Relaxed structures from a DFT study of Ru at the Σ11 (113)[1-10] symmetric tilt grain boundary in fcc Rh

They can include metastable forms and reference structures, such as a clean host or a free molecule. Learned potentials proposed many of the starting structures, and made any amorphous part.

A periodic cell (Rh167Ru), relaxed in r2SCAN with the first 21 atoms held:
168
Lattice="9.4061 4.4566 0 0 8.9132 0 0 0 27.7499" pbc="T T T"
Rh 1.344 3.24 0
Rh 4.031 3.24 0
Rh 6.719 3.24 0
Rh 0 7.696 0
Rh 2.687 7.696 0
Rh 5.375 7.696 0
Rh 8.062 7.696 0
Rh 0 1.211 1.266
Rh 1.344 5.667 1.266
Rh 4.031 5.668 1.266
Rh 6.719 5.668 1.266
Rh 2.687 10.124 1.266
Rh 5.375 10.124 1.266
Rh 8.062 10.124 1.266
Rh 0 1.211 26.484
Rh 1.344 5.667 26.484
Rh 4.031 5.668 26.484
Rh 6.719 5.668 26.484
Rh 2.687 10.124 26.484
Rh 5.375 10.124 26.484
Rh 8.062 10.124 26.484
Rh 2.686 3.649 2.326
Rh 5.373 3.649 2.325
Rh 1.342 8.105 2.327
Rh 4.03 8.105 2.326
Rh 6.717 8.105 2.325
Rh 9.405 8.105 2.326
Rh 8.061 12.562 2.326
Rh 1.343 1.627 3.507
Rh 0 6.083 3.508
Rh 2.688 6.083 3.508
Rh 5.376 6.083 3.508
Rh 8.063 6.083 3.507
Rh 4.03 10.539 3.507
Rh 6.717 10.54 3.508
Rh 1.343 4.049 4.646
Rh 4.03 4.048 4.646
Rh 6.719 4.048 4.646
Rh 0 8.506 4.647
Rh 2.687 8.506 4.647
Rh 5.374 8.505 4.646
Rh 8.062 8.505 4.646
Rh -0.001 2.024 5.793
Rh 2.686 2.024 5.793
Rh 1.342 6.48 5.792
Rh 4.03 6.48 5.792
Rh 6.716 6.479 5.788
Rh 5.375 10.935 5.788
Rh 8.062 10.936 5.792
Rh -0.001 4.454 6.939
Rh 2.688 4.454 6.939
Rh 5.374 4.454 6.938
Rh 8.062 4.454 6.939
Rh 1.344 8.912 6.94
Rh 4.031 8.911 6.939
Rh 6.719 8.911 6.938
Rh 1.345 2.431 8.086
Rh 4.036 2.428 8.08
Rh 0 6.886 8.085
Rh 2.689 6.886 8.085
Rh 5.377 6.884 8.085
Rh 8.06 6.885 8.08
Rh 6.719 11.341 8.085
Rh 0.001 0.406 9.232
Rh 1.344 4.861 9.223
Rh 4.029 4.859 9.231
Rh 6.716 4.863 9.229
Rh 2.687 9.319 9.232
Rh 5.377 9.32 9.229
Rh 8.065 9.316 9.231
Rh 0.009 2.826 10.386
Rh 2.678 2.826 10.386
Rh 5.372 2.829 10.37
Rh 1.344 7.276 10.365
Rh 4.032 7.289 10.365
Rh 6.722 7.286 10.37
Rh 8.061 11.746 10.365
Rh 5.373 5.263 11.55
Rh 8.059 5.258 11.548
Rh 4.037 9.715 11.548
Rh 6.722 9.72 11.55
Rh 1.345 0.82 11.565
Rh 0.008 5.251 11.558
Rh 2.681 5.251 11.559
Ru 1.343 3.249 12.596
Rh 4.019 3.242 12.613
Rh 6.723 3.244 12.61
Rh 0.003 7.699 12.607
Rh 2.683 7.7 12.607
Rh 5.37 7.7 12.61
Rh 8.073 7.699 12.613
Rh 1.342 5.653 13.863
Rh 4.032 5.673 13.878
Rh 6.716 5.674 13.874
Rh 9.399 5.68 13.865
Rh 2.691 10.137 13.865
Rh 5.374 10.13 13.873
Rh 8.058 10.13 13.878
Rh 4.031 3.248 15.143
Rh 6.719 3.248 15.14
Rh 1.342 3.251 15.11
Rh 0.002 7.702 15.14
Rh 2.683 7.702 15.14
Rh 5.372 7.704 15.14
Rh 8.06 7.704 15.143
Rh 1.345 0.811 16.196
Rh 0.001 5.263 16.201
Rh 2.687 5.263 16.201
Rh 5.375 5.266 16.2
Rh 8.065 5.267 16.199
Rh 4.03 9.723 16.199
Rh 6.719 9.723 16.2
Rh 0.001 2.827 17.381
Rh 2.685 2.827 17.381
Rh 5.375 2.828 17.38
Rh 1.343 7.284 17.38
Rh 4.029 7.285 17.38
Rh 6.718 7.285 17.38
Rh 8.064 11.742 17.38
Rh 0 0.404 18.518
Rh 1.344 4.859 18.521
Rh 4.031 4.86 18.52
Rh 6.718 4.86 18.52
Rh 2.687 9.317 18.518
Rh 5.375 9.317 18.52
Rh 8.063 9.317 18.52
Rh 1.344 2.431 19.665
Rh 4.032 2.431 19.666
Rh 0.001 6.887 19.666
Rh 2.688 6.887 19.666
Rh 5.375 6.887 19.665
Rh 8.062 6.887 19.666
Rh 6.72 11.344 19.665
Rh -0.001 4.455 20.812
Rh 2.687 4.455 20.812
Rh 5.375 4.455 20.811
Rh 8.062 4.455 20.811
Rh 1.343 8.912 20.811
Rh 4.03 8.912 20.811
Rh 6.718 8.912 20.811
Rh 2.686 2.023 21.958
Rh 1.342 6.48 21.958
Rh 4.03 6.48 21.958
Rh 6.718 6.48 21.957
Rh 9.405 6.48 21.958
Rh 5.373 10.937 21.957
Rh 8.061 10.936 21.958
Rh 1.343 4.05 23.103
Rh 4.03 4.051 23.103
Rh 6.718 4.051 23.103
Rh -0.001 8.507 23.103
Rh 2.687 8.507 23.103
Rh 5.374 8.507 23.103
Rh 8.062 8.507 23.103
Rh 1.343 1.626 24.243
Rh -0.001 6.083 24.243
Rh 2.687 6.083 24.243
Rh 5.374 6.083 24.243
Rh 8.061 6.083 24.243
Rh 4.031 10.54 24.243
Rh 6.718 10.54 24.243
Rh 2.686 3.648 25.425
Rh 5.373 3.648 25.425
Rh 1.342 8.104 25.424
Rh 4.029 8.104 25.424
Rh 6.717 8.104 25.424
Rh 9.404 8.104 25.425
Rh 8.061 12.561 25.424

A periodic cell (Rh167Ru), relaxed in r2SCAN with the first 21 atoms held:
168
Lattice="9.4061 4.4566 0 0 8.9132 0 0 0 27.7499" pbc="T T T"
Rh 1.344 3.24 0
Rh 4.031 3.24 0
Rh 6.719 3.24 0
Rh 0 7.696 0
Rh 2.687 7.696 0
Rh 5.375 7.696 0
Rh 8.062 7.696 0
Rh 0 1.211 1.266
Rh 1.344 5.667 1.266
Rh 4.031 5.668 1.266
Rh 6.719 5.668 1.266
Rh 2.687 10.124 1.266
Rh 5.375 10.124 1.266
Rh 8.062 10.124 1.266
Rh 0 1.211 26.484
Rh 1.344 5.667 26.484
Rh 4.031 5.668 26.484
Rh 6.719 5.668 26.484
Rh 2.687 10.124 26.484
Rh 5.375 10.124 26.484
Rh 8.062 10.124 26.484
Rh 2.686 3.649 2.326
Rh 5.374 3.649 2.327
Rh 1.342 8.106 2.326
Rh 4.029 8.105 2.325
Rh 6.716 8.106 2.327
Rh 9.404 8.106 2.326
Rh 8.062 12.562 2.326
Rh 1.343 1.627 3.508
Rh 0 6.084 3.508
Rh 2.687 6.084 3.508
Rh 5.374 6.083 3.507
Rh 8.062 6.083 3.507
Rh 4.03 10.54 3.507
Rh 6.719 10.54 3.507
Rh 1.343 4.049 4.647
Rh 4.03 4.05 4.646
Rh 6.717 4.049 4.644
Rh 0 8.507 4.648
Rh 2.687 8.507 4.648
Rh 5.375 8.506 4.644
Rh 8.062 8.506 4.647
Rh 2.687 2.024 5.792
Rh 1.342 6.482 5.794
Rh 4.03 6.481 5.793
Rh 6.717 6.481 5.792
Rh 9.404 6.48 5.793
Rh 5.373 10.937 5.792
Rh 8.061 10.938 5.793
Rh 2.687 4.456 6.939
Rh 5.375 4.455 6.939
Rh 8.059 4.455 6.934
Rh 1.343 8.914 6.942
Rh 4.034 8.912 6.934
Rh 6.718 8.912 6.939
Rh 9.405 8.913 6.939
Rh 1.344 2.431 8.081
Rh 4.03 2.43 8.086
Rh 0.001 6.889 8.085
Rh 2.688 6.889 8.086
Rh 5.376 6.889 8.085
Rh 8.065 6.886 8.086
Rh 6.718 11.346 8.085
Rh 0.007 0.408 9.244
Rh 1.343 4.857 9.228
Rh 4.032 4.867 9.228
Rh 6.721 4.863 9.232
Rh 2.679 9.321 9.243
Rh 5.372 9.32 9.231
Rh 8.061 9.324 9.228
Rh 0.005 2.82 10.37
Rh 2.682 2.82 10.371
Rh 5.374 2.829 10.37
Rh 1.343 7.295 10.371
Rh 4.033 7.283 10.368
Rh 6.719 7.286 10.37
Rh 8.06 11.74 10.368
Rh 5.368 5.265 11.549
Rh 8.077 5.266 11.548
Rh 4.017 9.723 11.548
Rh 6.726 9.722 11.549
Ru 1.344 0.805 11.559
Rh 0.007 5.264 11.551
Rh 2.681 5.264 11.551
Rh 1.343 3.228 12.602
Rh 6.719 3.248 12.608
Rh 4.032 3.251 12.611
Rh 0.007 7.715 12.605
Rh 2.679 7.715 12.605
Rh 5.372 7.705 12.608
Rh 8.059 7.708 12.61
Rh 0.006 1.216 13.859
Rh 1.342 5.683 13.876
Rh 4.034 5.663 13.875
Rh 6.718 5.673 13.873
Rh 2.678 10.129 13.858
Rh 5.372 10.129 13.873
Rh 8.056 10.12 13.875
Rh 1.343 3.249 15.139
Rh 4.029 3.239 15.14
Rh 6.717 3.244 15.139
Rh 2.688 7.699 15.139
Rh 5.374 7.7 15.138
Rh 8.062 7.696 15.14
Rh 9.402 12.156 15.139
Rh 1.344 0.807 16.196
Rh 0 5.263 16.196
Rh 2.688 5.263 16.196
Rh 5.376 5.263 16.2
Rh 8.061 5.261 16.2
Rh 4.034 9.718 16.2
Rh 6.719 9.72 16.2
Rh 0 2.826 17.379
Rh 2.687 2.826 17.379
Rh 5.375 2.826 17.38
Rh 1.344 7.283 17.379
Rh 4.031 7.283 17.379
Rh 6.718 7.282 17.38
Rh 8.062 11.739 17.379
Rh 0 0.401 18.518
Rh 1.344 4.858 18.52
Rh 4.031 4.857 18.52
Rh 6.718 4.858 18.522
Rh 2.687 9.315 18.518
Rh 5.376 9.314 18.522
Rh 8.063 9.314 18.52
Rh 1.344 2.429 19.665
Rh 4.031 2.428 19.665
Rh 0.001 6.886 19.664
Rh 2.688 6.886 19.664
Rh 5.375 6.885 19.665
Rh 8.063 6.885 19.665
Rh 6.72 11.342 19.665
Rh 0 4.454 20.811
Rh 2.687 4.454 20.811
Rh 5.375 4.453 20.811
Rh 8.062 4.453 20.812
Rh 1.343 8.911 20.811
Rh 4.03 8.91 20.812
Rh 6.718 8.91 20.811
Rh 2.686 2.022 21.958
Rh 1.342 6.478 21.958
Rh 4.03 6.478 21.958
Rh 6.718 6.478 21.958
Rh 9.405 6.478 21.958
Rh 5.373 10.935 21.958
Rh 8.061 10.934 21.958
Rh 1.343 4.049 23.103
Rh 4.03 4.049 23.103
Rh 6.718 4.049 23.103
Rh -0.001 8.506 23.103
Rh 2.687 8.506 23.103
Rh 5.374 8.506 23.103
Rh 8.062 8.506 23.103
Rh 1.343 1.626 24.243
Rh -0.001 6.082 24.243
Rh 2.687 6.082 24.243
Rh 5.374 6.082 24.243
Rh 8.062 6.082 24.243
Rh 4.03 10.539 24.243
Rh 6.718 10.539 24.243
Rh 2.686 3.647 25.424
Rh 5.373 3.647 25.425
Rh 1.342 8.104 25.424
Rh 4.029 8.104 25.424
Rh 6.717 8.104 25.424
Rh 9.404 8.104 25.424
Rh 8.061 12.56 25.424

A periodic cell (Rh167Ru), relaxed in r2SCAN with the first 21 atoms held:
168
Lattice="9.4061 4.4566 0 0 8.9132 0 0 0 27.7499" pbc="T T T"
Rh 1.344 3.24 0
Rh 4.031 3.24 0
Rh 6.719 3.24 0
Rh 0 7.696 0
Rh 2.687 7.696 0
Rh 5.375 7.696 0
Rh 8.062 7.696 0
Rh 0 1.211 1.266
Rh 1.344 5.667 1.266
Rh 4.031 5.668 1.266
Rh 6.719 5.668 1.266
Rh 2.687 10.124 1.266
Rh 5.375 10.124 1.266
Rh 8.062 10.124 1.266
Rh 0 1.211 26.484
Rh 1.344 5.667 26.484
Rh 4.031 5.668 26.484
Rh 6.719 5.668 26.484
Rh 2.687 10.124 26.484
Rh 5.375 10.124 26.484
Rh 8.062 10.124 26.484
Rh 2.686 3.649 2.326
Rh 5.373 3.649 2.325
Rh 1.343 8.106 2.327
Rh 4.029 8.106 2.327
Rh 6.716 8.105 2.325
Rh 9.405 8.105 2.326
Rh 8.062 12.562 2.325
Rh 1.343 1.627 3.508
Rh 0 6.083 3.507
Rh 2.687 6.083 3.508
Rh 5.374 6.083 3.507
Rh 8.061 6.083 3.506
Rh 4.031 10.54 3.508
Rh 6.72 10.54 3.506
Rh 1.343 4.049 4.646
Rh 4.031 4.049 4.646
Rh 6.718 4.049 4.647
Rh 0 8.506 4.647
Rh 2.687 8.507 4.648
Rh 5.374 8.506 4.647
Rh 8.062 8.506 4.646
Rh 2.686 2.026 5.795
Rh 1.342 6.481 5.793
Rh 4.03 6.481 5.793
Rh 6.717 6.479 5.792
Rh 9.402 6.48 5.787
Rh 5.376 10.937 5.786
Rh 8.061 10.936 5.792
Rh 0.002 4.456 6.94
Rh 2.687 4.455 6.933
Rh 5.372 4.456 6.94
Rh 8.061 4.458 6.937
Rh 1.344 8.914 6.94
Rh 4.03 8.914 6.941
Rh 6.72 8.914 6.937
Rh 1.351 2.433 8.096
Rh 4.025 2.433 8.096
Rh 0 6.893 8.082
Rh 2.688 6.88 8.082
Rh 5.377 6.892 8.082
Rh 8.064 6.888 8.085
Rh 6.718 11.344 8.084
Rh 1.352 4.852 9.236
Rh 4.023 4.852 9.236
Rh 6.717 4.861 9.23
Rh 9.403 4.86 9.229
Rh 2.687 9.334 9.237
Rh 5.378 9.316 9.229
Rh 8.064 9.318 9.23
Rh 0.017 2.829 10.367
Ru 2.687 2.829 10.377
Rh 5.357 2.829 10.367
Rh 1.348 7.286 10.369
Rh 4.026 7.286 10.369
Rh 6.711 7.285 10.368
Rh 8.069 11.742 10.368
Rh 1.352 0.819 11.543
Rh 2.688 5.254 11.542
Rh 5.378 5.268 11.549
Rh 8.065 5.263 11.547
Rh 4.023 9.732 11.543
Rh 6.716 9.72 11.547
Rh 9.403 9.724 11.548
Rh 1.339 3.247 12.601
Rh 4.034 3.248 12.601
Rh 6.718 3.244 12.605
Rh 2.686 7.71 12.613
Rh 5.374 7.698 12.611
Rh 8.061 7.701 12.605
Rh 9.405 12.155 12.61
Rh 1.342 5.672 13.871
Rh 4.029 5.672 13.871
Rh 6.717 5.672 13.874
Rh 9.404 5.673 13.871
Rh 2.685 10.131 13.878
Rh 5.372 10.13 13.871
Rh 8.06 10.128 13.874
Rh 1.344 3.246 15.14
Rh 4.027 3.246 15.14
Rh 6.717 3.247 15.138
Rh 2.686 7.702 15.142
Rh 5.373 7.704 15.14
Rh 8.061 7.704 15.138
Rh 9.405 12.161 15.14
Rh 1.344 0.809 16.199
Rh 0 5.265 16.198
Rh 2.688 5.264 16.199
Rh 5.375 5.265 16.198
Rh 8.062 5.266 16.198
Rh 4.031 9.722 16.2
Rh 6.719 9.722 16.199
Rh 0 2.829 17.379
Rh 2.687 2.827 17.387
Rh 5.374 2.828 17.379
Rh 1.343 7.284 17.381
Rh 4.031 7.284 17.381
Rh 6.718 7.285 17.38
Rh 8.061 11.742 17.38
Rh -0.001 0.404 18.52
Rh 1.343 4.861 18.521
Rh 4.031 4.861 18.521
Rh 6.718 4.86 18.52
Rh 2.687 9.316 18.521
Rh 5.375 9.317 18.52
Rh 8.062 9.317 18.52
Rh 1.344 2.431 19.665
Rh 4.032 2.431 19.665
Rh 0 6.887 19.666
Rh 2.688 6.888 19.666
Rh 5.376 6.888 19.665
Rh 8.063 6.887 19.665
Rh 6.719 11.344 19.665
Rh -0.001 4.455 20.812
Rh 2.687 4.455 20.812
Rh 5.374 4.455 20.812
Rh 8.062 4.455 20.812
Rh 1.343 8.912 20.812
Rh 4.031 8.912 20.812
Rh 6.718 8.912 20.812
Rh 2.686 2.023 21.959
Rh 1.342 6.48 21.958
Rh 4.03 6.48 21.958
Rh 6.717 6.48 21.958
Rh 9.405 6.48 21.958
Rh 5.373 10.937 21.958
Rh 8.061 10.936 21.958
Rh 1.343 4.051 23.103
Rh 4.03 4.051 23.103
Rh 6.718 4.051 23.103
Rh 2.687 8.507 23.103
Rh 5.374 8.507 23.103
Rh 8.061 8.507 23.103
Rh 9.405 12.964 23.103
Rh 1.343 1.626 24.243
Rh 2.687 6.083 24.243
Rh 5.374 6.083 24.243
Rh 8.062 6.083 24.243
Rh 4.03 10.54 24.243
Rh 6.718 10.54 24.243
Rh 9.405 10.54 24.243
Rh 2.686 3.647 25.425
Rh 5.373 3.648 25.425
Rh 1.342 8.104 25.424
Rh 4.029 8.104 25.424
Rh 6.717 8.104 25.424
Rh 9.404 8.104 25.424
Rh 8.061 12.561 25.425

A periodic cell (Rh167Ru), relaxed in r2SCAN with the first 21 atoms held:
168
Lattice="9.4061 4.4566 0 0 8.9132 0 0 0 27.7499" pbc="T T T"
Rh 1.344 3.24 0
Rh 4.031 3.24 0
Rh 6.719 3.24 0
Rh 0 7.696 0
Rh 2.687 7.696 0
Rh 5.375 7.696 0
Rh 8.062 7.696 0
Rh 0 1.211 1.266
Rh 1.344 5.667 1.266
Rh 4.031 5.668 1.266
Rh 6.719 5.668 1.266
Rh 2.687 10.124 1.266
Rh 5.375 10.124 1.266
Rh 8.062 10.124 1.266
Rh 0 1.211 26.484
Rh 1.344 5.667 26.484
Rh 4.031 5.668 26.484
Rh 6.719 5.668 26.484
Rh 2.687 10.124 26.484
Rh 5.375 10.124 26.484
Rh 8.062 10.124 26.484
Rh 2.686 3.649 2.326
Rh 5.373 3.649 2.326
Rh 1.342 8.105 2.326
Rh 4.03 8.105 2.326
Rh 6.717 8.106 2.326
Rh 9.404 8.106 2.326
Rh 8.061 12.562 2.326
Rh 1.343 1.627 3.507
Rh -0.001 6.083 3.507
Rh 2.687 6.084 3.508
Rh 5.375 6.083 3.507
Rh 8.062 6.084 3.507
Rh 4.031 10.54 3.507
Rh 6.718 10.541 3.507
Rh 1.343 4.05 4.647
Rh 4.03 4.05 4.646
Rh 6.718 4.05 4.647
Rh 0 8.506 4.646
Rh 2.687 8.507 4.646
Rh 5.373 8.506 4.646
Rh 8.061 8.507 4.647
Rh 2.686 2.024 5.791
Rh 1.342 6.481 5.793
Rh 4.029 6.481 5.792
Rh 6.716 6.481 5.791
Rh 9.404 6.481 5.791
Rh 5.373 10.937 5.791
Rh 8.061 10.937 5.791
Rh -0.001 4.456 6.938
Rh 2.687 4.456 6.938
Rh 5.374 4.456 6.938
Rh 8.061 4.456 6.936
Rh 1.343 8.913 6.939
Rh 4.03 8.913 6.939
Rh 6.719 8.912 6.936
Rh 1.343 2.43 8.083
Rh 4.032 2.43 8.083
Rh 0 6.888 8.085
Rh 2.688 6.888 8.086
Rh 5.375 6.887 8.085
Rh 8.063 6.887 8.084
Rh 6.719 11.344 8.084
Rh 1.343 4.863 9.23
Rh 4.03 4.863 9.23
Rh 6.718 4.862 9.23
Rh 9.403 4.862 9.225
Rh 2.687 9.321 9.233
Rh 5.376 9.319 9.225
Rh 8.061 9.319 9.23
Rh 0.001 2.828 10.369
Rh 2.686 2.829 10.362
Rh 5.372 2.829 10.369
Rh 1.342 7.287 10.371
Rh 4.03 7.287 10.372
Rh 6.72 7.289 10.368
Rh 8.059 11.745 10.368
Rh 2.687 5.261 11.546
Rh 5.378 5.269 11.547
Rh 9.403 9.726 11.547
Rh 1.35 0.81 11.565
Rh 8.063 5.265 11.551
Rh 4.025 9.723 11.564
Rh 6.717 9.722 11.551
Rh 1.35 3.237 12.61
Rh 4.022 3.236 12.611
Rh 6.714 3.248 12.61
Rh 2.686 7.715 12.615
Rh 5.375 7.701 12.611
Rh 8.064 7.704 12.61
Rh 9.403 12.158 12.611
Rh 0.015 1.216 13.874
Rh 1.346 5.671 13.873
Rh 4.024 5.671 13.873
Rh 6.709 5.673 13.874
Rh 5.355 10.129 13.874
Rh 8.067 10.13 13.874
Ru 2.685 10.158 13.874
Rh 1.35 3.236 15.139
Rh 4.022 3.236 15.139
Rh 6.714 3.247 15.14
Rh 2.686 7.714 15.136
Rh 5.375 7.7 15.139
Rh 8.064 7.704 15.14
Rh 9.403 12.157 15.139
Rh 1.35 0.811 16.183
Rh 2.688 5.262 16.202
Rh 5.378 5.27 16.201
Rh 8.064 5.266 16.197
Rh 4.025 9.724 16.184
Rh 6.718 9.723 16.197
Rh 9.403 9.727 16.201
Rh 0.001 2.828 17.38
Rh 2.687 2.829 17.387
Rh 5.373 2.828 17.38
Rh 1.343 7.287 17.377
Rh 4.031 7.287 17.377
Rh 6.721 7.288 17.381
Rh 8.059 11.745 17.381
Rh 1.343 4.861 18.519
Rh 4.031 4.861 18.519
Rh 6.718 4.861 18.519
Rh 9.404 4.861 18.524
Rh 2.687 9.319 18.517
Rh 5.376 9.317 18.525
Rh 8.062 9.317 18.519
Rh 1.343 2.431 19.666
Rh 4.032 2.431 19.666
Rh 0 6.888 19.664
Rh 2.688 6.889 19.663
Rh 5.375 6.888 19.664
Rh 8.063 6.888 19.665
Rh 6.719 11.344 19.665
Rh 0 4.456 20.811
Rh 2.687 4.456 20.812
Rh 5.374 4.456 20.811
Rh 8.061 4.455 20.813
Rh 1.343 8.912 20.811
Rh 4.03 8.912 20.811
Rh 6.719 8.912 20.814
Rh 2.686 2.023 21.959
Rh 1.343 6.48 21.957
Rh 4.029 6.481 21.957
Rh 6.717 6.48 21.959
Rh 9.405 6.48 21.958
Rh 5.373 10.937 21.959
Rh 8.062 10.937 21.959
Rh 1.343 4.051 23.103
Rh 4.031 4.051 23.103
Rh 6.719 4.051 23.102
Rh 0 8.507 23.103
Rh 2.687 8.508 23.103
Rh 5.373 8.507 23.103
Rh 8.061 8.508 23.102
Rh 1.343 1.627 24.243
Rh -0.001 6.083 24.243
Rh 2.687 6.083 24.242
Rh 5.374 6.083 24.243
Rh 8.062 6.084 24.243
Rh 4.03 10.54 24.244
Rh 6.718 10.54 24.243
Rh 2.686 3.648 25.424
Rh 5.373 3.648 25.424
Rh 1.342 8.104 25.425
Rh 4.029 8.104 25.425
Rh 6.717 8.104 25.424
Rh 9.404 8.104 25.424
Rh 8.06 12.561 25.424

A slab (Rh167Ru), relaxed in r2SCAN with the first 21 atoms held:
168
Lattice="9.4061 4.4566 0 0 8.9132 0 0 0 39.15" pbc="T T F"
Rh 1.341 5.662 18.885
Rh 4.028 5.662 18.885
Rh 6.716 5.662 18.885
Rh 9.403 5.662 18.885
Rh 2.685 10.119 18.885
Rh 5.372 10.119 18.885
Rh 8.059 10.119 18.885
Rh 1.341 3.236 20.149
Rh 4.028 3.236 20.149
Rh 6.716 3.236 20.149
Rh 2.685 7.693 20.149
Rh 5.372 7.693 20.149
Rh 8.059 7.693 20.149
Rh 9.403 12.149 20.149
Rh 1.341 5.663 21.413
Rh 4.028 5.664 21.413
Rh 6.716 5.664 21.413
Rh 9.403 5.664 21.413
Rh 2.685 10.12 21.413
Rh 5.372 10.12 21.413
Rh 8.059 10.12 21.413
Rh 0.002 1.254 6.482
Rh 1.34 5.707 6.472
Rh 4.026 5.697 6.477
Rh 6.709 5.704 6.488
Rh 2.677 10.167 6.481
Rh 5.377 10.16 6.488
Rh 8.06 10.153 6.477
Rh 4.029 3.26 7.44
Rh 6.721 3.256 7.449
Rh 8.059 7.716 7.441
Rh 1.341 3.257 7.466
Rh 0.008 7.717 7.457
Rh 2.674 7.716 7.456
Rh 5.368 7.712 7.45
Ru 1.341 0.796 8.623
Rh 5.365 5.25 8.649
Rh 8.079 5.247 8.649
Rh 4.008 9.705 8.649
Rh 6.723 9.707 8.649
Rh 0.003 5.253 8.651
Rh 2.679 5.253 8.65
Rh 0.004 2.827 9.773
Rh 2.677 2.827 9.773
Rh 5.37 2.838 9.776
Rh 1.341 7.318 9.771
Rh 4.03 7.293 9.78
Rh 6.717 7.294 9.776
Rh 8.057 11.749 9.78
Rh 0.006 0.414 10.907
Rh 1.341 4.862 10.917
Rh 4.029 4.87 10.915
Rh 6.718 4.868 10.911
Rh 2.677 9.327 10.907
Rh 5.371 9.325 10.911
Rh 8.06 9.327 10.915
Rh 1.34 2.435 12.059
Rh 4.026 2.434 12.051
Rh 2.683 6.893 12.051
Rh 5.373 6.894 12.053
Rh 8.06 6.891 12.052
Rh 9.403 11.35 12.052
Rh 6.713 11.351 12.053
Rh 2.683 4.46 13.218
Rh 5.371 4.459 13.216
Rh 8.055 4.458 13.223
Rh 1.34 8.918 13.214
Rh 4.031 8.915 13.224
Rh 6.715 8.916 13.216
Rh 9.402 8.916 13.218
Rh 2.684 2.026 14.353
Rh 1.34 6.485 14.35
Rh 4.027 6.483 14.351
Rh 6.715 6.484 14.352
Rh 9.401 6.483 14.352
Rh 5.371 10.941 14.352
Rh 8.058 10.94 14.351
Rh 1.34 4.049 15.504
Rh 4.027 4.049 15.505
Rh 6.715 4.049 15.505
Rh 2.683 8.506 15.505
Rh 5.371 8.506 15.506
Rh 8.059 8.506 15.505
Rh 9.403 12.962 15.505
Rh 1.34 1.624 16.643
Rh 2.684 6.081 16.642
Rh 5.371 6.08 16.643
Rh 8.059 6.08 16.643
Rh 4.027 10.537 16.642
Rh 6.715 10.537 16.642
Rh 9.403 10.537 16.642
Rh 2.684 3.644 17.821
Rh 5.372 3.644 17.82
Rh 1.34 8.101 17.822
Rh 4.027 8.1 17.823
Rh 6.714 8.101 17.82
Rh 9.402 8.101 17.821
Rh 8.059 12.557 17.823
Rh 2.683 3.645 22.473
Rh 5.371 3.645 22.472
Rh 1.34 8.102 22.473
Rh 4.027 8.102 22.473
Rh 6.714 8.102 22.473
Rh 9.402 8.102 22.473
Rh 8.058 12.559 22.473
Rh 1.34 1.626 23.655
Rh 2.684 6.083 23.655
Rh 5.371 6.083 23.655
Rh 8.058 6.083 23.655
Rh 4.027 10.54 23.655
Rh 6.715 10.54 23.655
Rh 9.402 10.54 23.655
Rh 1.34 4.053 24.797
Rh 4.027 4.053 24.797
Rh 6.715 4.053 24.797
Rh 2.683 8.509 24.797
Rh 5.371 8.509 24.797
Rh 8.058 8.509 24.797
Rh 9.402 12.966 24.797
Rh 2.683 2.029 25.935
Rh 1.339 6.485 25.935
Rh 4.027 6.485 25.935
Rh 6.714 6.485 25.935
Rh 9.401 6.485 25.935
Rh 5.37 10.942 25.935
Rh 8.058 10.942 25.935
Rh 2.683 4.461 27.096
Rh 5.37 4.461 27.096
Rh 8.058 4.461 27.096
Rh 1.339 8.918 27.096
Rh 4.027 8.918 27.096
Rh 6.714 8.918 27.096
Rh 9.402 8.918 27.096
Rh 1.34 2.436 28.24
Rh 4.028 2.436 28.239
Rh 2.684 6.893 28.24
Rh 5.371 6.893 28.24
Rh 8.059 6.893 28.24
Rh 6.715 11.35 28.24
Rh 9.402 11.35 28.24
Rh 1.34 4.864 29.37
Rh 4.027 4.864 29.37
Rh 6.715 4.864 29.37
Rh 9.402 4.864 29.37
Rh 2.684 9.321 29.37
Rh 5.371 9.321 29.37
Rh 8.059 9.321 29.37
Rh 2.684 2.82 30.503
Rh 5.371 2.82 30.503
Rh 1.34 7.277 30.504
Rh 4.027 7.277 30.503
Rh 6.715 7.277 30.503
Rh 9.402 7.277 30.503
Rh 8.059 11.733 30.504
Rh 1.341 0.827 31.708
Rh 2.685 5.284 31.708
Rh 5.372 5.284 31.708
Rh 8.059 5.284 31.708
Rh 4.028 9.74 31.708
Rh 6.716 9.74 31.708
Rh 9.403 9.74 31.708
Rh 1.339 3.273 32.671
Rh 4.027 3.273 32.671
Rh 6.714 3.273 32.671
Rh 2.683 7.73 32.671
Rh 5.37 7.73 32.671
Rh 8.058 7.73 32.671
Rh 9.401 12.187 32.671
